Relaxed surfaces of AlGa2N3 (Cmc21)

Miller indices refer to the conventional cell with roughly a = 9.4 Å, b = 5.5 Å, c = 5.1 Å. A slab's termination, or an adsorbate's site, needn't be the most stable one. Unless it was free, the lattice is the bulk crystal's, which may come from another functional.

A (100) slab (10 Al, 20 Ga and 30 N atoms), relaxed in r2SCAN+rVV10 with the first 20 atoms held:
60
Lattice="5.1143 0 0 0 5.4545 0 0 0 35.9753" pbc="T T F"
Ga 2.557 1.812 14.828
N 4.509 1.797 14.799
Ga 0 3.643 14.828
N 1.952 3.658 14.799
Ga 0 0.916 16.422
Ga 2.557 4.539 16.422
N 1.952 0.93 16.45
N 4.509 4.524 16.45
Al 2.557 1.829 17.988
N 4.448 1.863 17.988
Al 0 3.625 17.988
N 1.891 3.591 17.988
N 1.952 0.93 19.525
N 4.509 4.524 19.525
Ga 0 0.916 19.554
Ga 2.557 4.539 19.554
Ga 2.557 1.812 21.148
Ga 0 3.643 21.148
N 4.509 1.797 21.176
N 1.952 3.658 21.176
N 1.914 0.936 6.991
N 4.471 4.519 6.991
Ga 0.099 0.749 7.164
Ga 2.656 4.706 7.164
Al 2.54 1.842 8.482
N 4.43 1.862 8.524
N 1.872 3.592 8.524
Al 5.097 3.613 8.482
N 1.95 0.942 10.067
Ga 5.109 0.91 10.113
Ga 2.552 4.544 10.113
N 4.507 4.512 10.067
Ga 2.55 1.812 11.691
N 4.503 1.796 11.725
Ga 5.107 3.642 11.691
N 1.946 3.659 11.725
N 1.886 0.866 13.262
Al 5.109 0.896 13.262
Al 2.552 4.559 13.262
N 4.443 4.588 13.262
N 1.886 0.866 22.714
Al 5.109 0.896 22.714
Al 2.552 4.559 22.714
N 4.443 4.588 22.714
Ga 2.55 1.812 24.284
N 4.503 1.796 24.25
Ga 5.107 3.642 24.284
N 1.946 3.659 24.25
N 1.95 0.942 25.909
Ga 5.109 0.91 25.862
Ga 2.552 4.544 25.862
N 4.507 4.512 25.909
Al 2.54 1.842 27.493
N 4.43 1.862 27.451
N 1.872 3.592 27.451
Al 5.097 3.613 27.493
Ga 0.099 0.749 28.811
Ga 2.656 4.706 28.811
N 1.914 0.936 28.984
N 4.471 4.519 28.984

A (310) slab (12 Al, 24 Ga and 36 N atoms), relaxed in r2SCAN+rVV10 with the first 24 atoms held:
72
Lattice="5.1143 0 0 0 9.4485 0 0 0 28.5771" pbc="T T F"
N 1.952 6.302 12.426
Ga 0 0.014 12.475
N 1.952 0.041 12.492
Al 0 3.144 12.475
N 1.891 3.114 12.492
Ga 0 6.304 12.458
Al 2.557 1.588 13.374
N 4.448 1.618 13.357
Ga 2.557 4.718 13.374
N 4.509 4.691 13.357
Ga 2.557 7.877 13.391
N 4.509 7.878 13.423
Ga 0 1.58 15.186
N 1.952 1.579 15.155
Ga 0 4.739 15.203
N 1.952 4.766 15.22
N 1.891 7.839 15.221
Al 0 7.869 15.203
Ga 2.557 3.154 16.119
Al 2.557 6.314 16.102
N 4.448 6.343 16.085
Ga 2.557 9.443 16.102
N 4.509 9.416 16.085
N 4.509 3.155 16.151
N 1.943 6.3 6.988
N 1.939 0.038 7.064
N 1.869 3.112 7.076
Ga 0.145 0.019 7.278
Al 0.123 3.142 7.277
Ga 0.151 6.297 7.253
Al 2.528 1.59 7.834
Ga 2.524 4.707 7.816
Ga 2.531 7.877 7.836
N 4.421 1.612 7.88
N 4.472 4.695 7.879
N 4.478 7.875 7.953
N 1.958 1.577 9.695
Ga 0.018 1.577 9.773
Ga 0.014 4.74 9.785
N 1.951 4.765 9.761
N 1.886 7.836 9.763
Al 0.006 7.866 9.779
Ga 2.541 3.155 10.646
Al 2.542 6.312 10.63
N 4.439 6.34 10.624
Ga 2.541 9.436 10.629
N 4.501 9.415 10.624
N 4.502 3.153 10.688
Ga 5.098 0.021 17.948
Al 5.099 3.145 17.947
N 1.945 6.304 17.889
Ga 5.099 6.302 17.931
N 1.944 0.042 17.953
N 1.882 3.117 17.953
Al 2.563 1.591 18.798
N 4.443 1.621 18.814
Ga 2.571 4.717 18.792
N 4.508 4.693 18.816
Ga 2.575 7.88 18.804
N 4.515 7.881 18.882
N 1.92 1.582 20.624
Ga 5.088 1.58 20.741
N 1.915 4.762 20.698
N 1.864 7.845 20.697
Al 5.085 7.867 20.743
Ga 5.081 4.75 20.761
Ga 2.708 3.161 21.324
Al 2.68 6.315 21.3
Ga 2.702 9.438 21.3
N 4.426 6.346 21.501
N 4.496 9.419 21.513
N 4.5 3.157 21.589

A (010) slab (12 Al, 24 Ga and 36 N atoms), relaxed in r2SCAN+rVV10 with the first 24 atoms held:
72
Lattice="5.1143 0 0 0 9.4518 0 0 0 28.5758" pbc="T T F"
N 4.448 0 12.424
Al 2.557 0 12.459
Ga 2.557 3.16 12.476
N 4.509 3.188 12.491
Ga 2.557 6.292 12.476
N 4.509 6.263 12.491
N 1.952 1.537 13.358
Ga 0 1.566 13.372
Al 0 4.726 13.39
N 1.891 4.726 13.424
Ga 0 7.886 13.372
N 1.952 7.914 13.358
N 4.509 1.537 15.218
Ga 2.557 1.566 15.204
Al 2.557 4.726 15.186
N 4.448 4.726 15.152
Ga 2.557 7.886 15.204
N 4.509 7.914 15.218
Al 0 0 16.117
Ga 0 3.16 16.099
N 1.952 3.188 16.085
Ga 0 6.292 16.099
N 1.952 6.263 16.085
N 1.891 0 16.151
N 4.429 0 7.005
N 4.496 3.188 7.064
N 4.496 6.264 7.064
Al 2.686 0 7.256
Ga 2.702 3.156 7.279
Ga 2.702 6.296 7.279
Ga 5.081 1.565 7.815
Ga 5.081 7.887 7.815
N 1.916 1.542 7.88
Al 5.089 4.726 7.856
N 1.916 7.91 7.88
N 1.868 4.726 7.958
N 4.45 4.726 9.696
N 4.508 1.537 9.761
Ga 2.571 1.566 9.787
Al 2.567 4.726 9.767
Ga 2.571 7.886 9.787
N 4.508 7.915 9.761
Al 5.099 0 10.647
N 1.944 3.187 10.625
Ga 5.098 3.157 10.628
N 1.944 6.265 10.625
Ga 5.098 6.295 10.628
N 1.883 0 10.692
Al 2.542 0 17.929
N 4.44 0 17.884
Ga 2.541 3.157 17.948
Ga 2.541 6.295 17.948
N 4.501 3.187 17.95
N 4.501 6.265 17.95
N 1.951 1.537 18.815
Ga 0.014 1.566 18.789
Al 0.01 4.726 18.809
Ga 0.014 7.886 18.789
N 1.951 7.915 18.815
N 1.893 4.726 18.88
N 4.425 4.726 20.617
N 4.473 1.542 20.695
Al 2.532 4.726 20.72
N 4.473 7.91 20.695
Ga 2.524 1.565 20.761
Ga 2.524 7.887 20.761
Al 0.129 0 21.32
Ga 0.145 3.156 21.297
Ga 0.145 6.296 21.297
N 1.938 3.188 21.512
N 1.938 6.264 21.512
N 1.872 0 21.571
